Relaxed structures: Cu3Sn with Sb on 4 of 10 Sn sites

The cell and atoms relaxed within their starting symmetry. The learned potential PET-MAD chose the sites of any additives.

The crystal (Cu30Sb4Sn6), relaxed in r2SCAN:
{"group": "Cmcm", "cell": {"a": 5.467, "b": 48.663, "c": 4.277}, "sites": [["Cu", "4c", 0, 0.0296, 0.25], ["Cu", "4c", 0, 0.1318, 0.25], ["Cu", "4c", 0, 0.2302, 0.25], ["Cu", "4c", 0, 0.3288, 0.25], ["Cu", "4c", 0, 0.4269, 0.25], ["Cu", "8g", 0.2373, 0.0152, 0.75], ["Cu", "8g", 0.2456, 0.1173, 0.75], ["Cu", "8g", 0.2468, 0.4133, 0.75], ["Cu", "8g", 0.2471, 0.3147, 0.75], ["Cu", "8g", 0.2474, 0.2159, 0.75], ["Sb", "4c", 0, 0.0674, 0.75], ["Sb", "4c", 0, 0.4647, 0.75], ["Sn", "4c", 0, 0.1671, 0.75], ["Sn", "4c", 0, 0.2657, 0.75], ["Sn", "4c", 0, 0.3643, 0.75]]}
